Relaxed structures: Pm-3m ZrRu(110) on P63mc AlN(10-10)

6 cells of ZrRu(110) on 6 of AlN(10-10), with [1-10] along [1-210]; the film is strained by +1.9% and +1.1% in the plane and −1.2% along its normal. The learned potential PET-MAD placed the film on the substrate, for up to three pairs of terminations. DFT then relaxed up to 6 Å on each side of the interface, with the rest of the substrate held and the rest of the film rigid, and the same atoms of each slab alone.

The interface (84 Al, 84 N, 30 Ru and 30 Zr atoms), relaxed in r2SCAN+rVV10:
228
Lattice="9.3047 0 0 0 9.9436 0 0 0 43.2" pbc="T T F"
N 3.1 3.088 7.461
N 6.202 3.088 7.461
N 9.303 3.088 7.461
N 3.1 8.06 7.461
N 6.202 8.06 7.461
N 9.303 8.06 7.461
Al 3.099 4.838 7.657
Al 6.2 4.838 7.657
Al 9.302 4.838 7.657
Al 3.099 9.81 7.657
Al 6.2 9.81 7.657
Al 9.302 9.81 7.657
Al 1.55 2.504 8.227
Al 4.652 2.504 8.227
Al 7.753 2.504 8.227
Al 1.55 7.476 8.227
Al 4.652 7.476 8.227
Al 7.753 7.476 8.227
N 1.548 0.605 8.29
N 4.65 0.605 8.29
N 7.751 0.605 8.29
N 1.548 5.576 8.29
N 4.65 5.576 8.29
N 7.751 5.576 8.29
N 1.55 3.065 10.101
N 4.651 3.065 10.101
N 7.753 3.065 10.101
Al 1.55 4.949 10.137
Al 4.651 4.949 10.137
Al 7.753 4.949 10.137
N 1.55 8.037 10.101
N 4.651 8.037 10.101
N 7.753 8.037 10.101
Al 1.55 9.921 10.137
Al 4.651 9.921 10.137
Al 7.753 9.921 10.137
N 3.1 0.586 10.987
N 6.202 0.586 10.987
N 9.303 0.586 10.987
Al 3.1 2.49 10.983
Al 6.202 2.49 10.983
Al 9.304 2.49 10.983
N 3.1 5.558 10.987
N 6.202 5.558 10.987
N 9.303 5.558 10.987
Al 3.1 7.461 10.983
Al 6.202 7.461 10.983
Al 9.304 7.461 10.983
N 0 3.066 12.781
N 3.102 3.066 12.781
N 6.203 3.066 12.781
Al 0 4.963 12.781
Al 3.102 4.963 12.781
Al 6.203 4.963 12.781
N 0 8.038 12.781
N 3.102 8.038 12.781
N 6.203 8.038 12.781
Al 0 9.935 12.781
Al 3.102 9.935 12.781
Al 6.203 9.935 12.781
N 1.551 0.58 13.677
N 4.652 0.58 13.677
N 7.754 0.58 13.677
Al 1.551 2.478 13.677
Al 4.652 2.478 13.677
Al 7.754 2.478 13.677
N 1.551 5.552 13.677
N 4.652 5.552 13.677
N 7.754 5.552 13.677
Al 1.551 7.449 13.677
Al 4.652 7.449 13.677
Al 7.754 7.449 13.677
N 1.551 3.066 15.467
N 4.652 3.066 15.467
N 7.754 3.066 15.467
Al 1.551 4.963 15.467
Al 4.652 4.963 15.467
Al 7.754 4.963 15.467
N 1.551 8.038 15.467
N 4.652 8.038 15.467
N 7.754 8.038 15.467
Al 1.551 9.935 15.467
Al 4.652 9.935 15.467
Al 7.754 9.935 15.467
N 0 0.58 16.363
N 3.102 0.58 16.363
N 6.203 0.58 16.363
Al 0 2.478 16.363
Al 3.102 2.478 16.363
Al 6.203 2.478 16.363
N 0 5.552 16.363
N 3.102 5.552 16.363
N 6.203 5.552 16.363
Al 0 7.449 16.363
Al 3.102 7.449 16.363
Al 6.203 7.449 16.363
N 0 3.066 18.154
N 3.102 3.066 18.154
N 6.203 3.066 18.154
Al 0 4.963 18.154
Al 3.102 4.963 18.154
Al 6.203 4.963 18.154
N 0 8.038 18.154
N 3.102 8.038 18.154
N 6.203 8.038 18.154
Al 0 9.935 18.154
Al 3.102 9.935 18.154
Al 6.203 9.935 18.154
N 1.551 0.58 19.049
N 4.652 0.58 19.049
N 7.754 0.58 19.049
Al 1.551 2.478 19.049
Al 4.652 2.478 19.049
Al 7.754 2.478 19.049
N 1.551 5.552 19.049
N 4.652 5.552 19.049
N 7.754 5.552 19.049
Al 1.551 7.449 19.049
Al 4.652 7.449 19.049
Al 7.754 7.449 19.049
N 1.551 3.063 20.833
N 4.637 3.064 20.817
N 7.77 3.064 20.817
Al 1.551 4.97 20.824
Al 4.647 4.968 20.835
Al 7.76 4.968 20.835
N 4.639 8.046 20.832
N 7.768 8.046 20.832
N 1.551 8.049 20.876
Al 1.551 9.943 20.883
Al 4.652 9.935 20.868
Al 7.755 9.935 20.867
Al 6.204 2.446 21.643
Al 0.006 2.459 21.729
Al 3.096 2.459 21.729
N 0.012 5.576 21.71
N 3.09 5.576 21.711
N 6.204 5.578 21.694
Al 6.204 7.469 21.687
N 3.114 0.567 21.797
N 6.204 0.564 21.795
N 9.292 0.567 21.798
Al 3.111 7.475 21.774
Al 9.296 7.475 21.774
N 6.204 3.092 23.343
N 0.014 3.067 23.493
N 3.089 3.067 23.493
Al 6.204 4.939 23.463
Al 0.068 4.954 23.478
Al 3.035 4.955 23.478
N 6.204 8.061 23.456
N 3.175 8.077 23.625
N 9.232 8.076 23.625
Al 3.131 0.038 23.659
Al 6.204 0.034 23.673
Al 9.276 0.038 23.659
Al 4.74 2.655 24.34
Al 7.667 2.655 24.341
N 4.617 5.428 24.31
N 7.791 5.429 24.31
N 1.551 5.626 24.401
Al 4.776 7.294 24.391
Al 7.631 7.295 24.392
Al 1.552 7.498 24.438
N 1.551 0.602 24.474
Al 1.552 2.5 24.488
N 4.66 0.707 24.628
N 7.747 0.707 24.628
Zr 4.048 4.994 26.393
Zr 8.364 4.994 26.393
Ru 1.553 0.066 26.655
Ru 6.206 0.151 26.651
Zr 3.852 1.614 26.664
Zr 8.56 1.615 26.664
Ru 1.553 6.463 26.678
Ru 6.205 6.972 26.749
Ru 6.206 3.24 26.769
Zr 3.686 8.305 26.768
Zr 8.725 8.305 26.768
Ru 1.554 3.256 26.899
Ru 3.866 0.03 28.922
Ru 8.545 0.03 28.922
Zr 1.554 1.705 28.949
Zr 6.206 1.71 28.9
Zr 1.553 4.967 28.896
Zr 6.206 5.006 28.851
Ru 3.853 6.644 28.906
Ru 8.558 6.644 28.906
Zr 6.206 8.332 28.862
Ru 3.9 3.356 28.951
Ru 8.511 3.356 28.95
Zr 1.553 8.274 29.014
Ru 1.554 0.028 31.188
Ru 6.206 0.028 31.188
Zr 3.88 1.685 31.188
Zr 8.532 1.685 31.188
Ru 1.554 3.343 31.188
Ru 6.206 3.343 31.188
Zr 3.88 5 31.188
Zr 8.532 5 31.188
Ru 1.554 6.657 31.188
Ru 6.206 6.657 31.188
Zr 3.88 8.314 31.188
Zr 8.532 8.314 31.188
Ru 3.878 0.026 33.482
Ru 8.53 0.026 33.482
Zr 1.554 1.687 33.497
Zr 6.206 1.687 33.497
Ru 3.878 3.341 33.482
Ru 8.53 3.341 33.482
Zr 1.554 5.002 33.497
Zr 6.206 5.002 33.497
Ru 3.878 6.655 33.482
Ru 8.53 6.655 33.482
Zr 1.554 8.316 33.497
Zr 6.206 8.316 33.497
Ru 1.55 0.028 35.544
Ru 6.202 0.028 35.544
Ru 1.55 3.343 35.544
Ru 6.202 3.343 35.544
Ru 1.55 6.657 35.544
Ru 6.202 6.657 35.544
Zr 3.877 1.687 35.77
Zr 8.53 1.687 35.77
Zr 3.877 5.001 35.77
Zr 8.53 5.001 35.77
Zr 3.877 8.316 35.77
Zr 8.53 8.316 35.77

The strained slab of Pm-3m ZrRu(110) alone (30 Ru and 30 Zr atoms), relaxed in r2SCAN+rVV10:
60
Lattice="9.3047 0 0 0 9.9436 0 0 0 22.4" pbc="T T F"
Zr 3.892 1.698 6.661
Zr 8.544 1.695 6.661
Zr 3.888 5.011 6.66
Zr 8.545 5.011 6.661
Zr 3.894 8.324 6.66
Zr 8.544 8.325 6.661
Ru 1.534 0.038 6.86
Ru 6.192 0.038 6.861
Ru 1.542 3.353 6.86
Ru 6.19 3.352 6.86
Ru 1.541 6.666 6.86
Ru 6.19 6.668 6.86
Ru 3.884 0.037 8.94
Ru 8.536 0.036 8.941
Zr 1.56 1.693 8.92
Zr 6.212 1.694 8.92
Ru 3.883 3.351 8.94
Ru 8.536 3.351 8.94
Zr 1.56 5.008 8.921
Zr 6.212 5.009 8.919
Ru 3.884 6.666 8.94
Ru 8.536 6.665 8.94
Zr 1.56 8.322 8.92
Zr 6.213 8.323 8.921
Ru 1.559 0.037 11.201
Ru 6.211 0.037 11.201
Zr 3.885 1.694 11.201
Zr 8.537 1.694 11.201
Ru 1.559 3.351 11.201
Ru 6.211 3.351 11.201
Zr 3.885 5.009 11.201
Zr 8.537 5.009 11.201
Ru 1.559 6.666 11.201
Ru 6.211 6.666 11.201
Zr 3.885 8.323 11.201
Zr 8.537 8.323 11.201
Ru 3.883 0.035 13.495
Ru 8.536 0.035 13.495
Zr 1.559 1.696 13.511
Zr 6.212 1.696 13.511
Ru 3.883 3.35 13.495
Ru 8.536 3.35 13.495
Zr 1.559 5.01 13.511
Zr 6.212 5.01 13.511
Ru 3.883 6.664 13.495
Ru 8.536 6.664 13.495
Zr 1.559 8.325 13.511
Zr 6.212 8.325 13.511
Ru 1.555 0.037 15.557
Ru 6.208 0.037 15.557
Ru 1.555 3.351 15.557
Ru 6.208 3.351 15.557
Ru 1.555 6.666 15.557
Ru 6.208 6.666 15.557
Zr 3.883 1.696 15.784
Zr 8.535 1.696 15.784
Zr 3.883 5.01 15.784
Zr 8.535 5.01 15.784
Zr 3.883 8.325 15.784
Zr 8.535 8.325 15.784
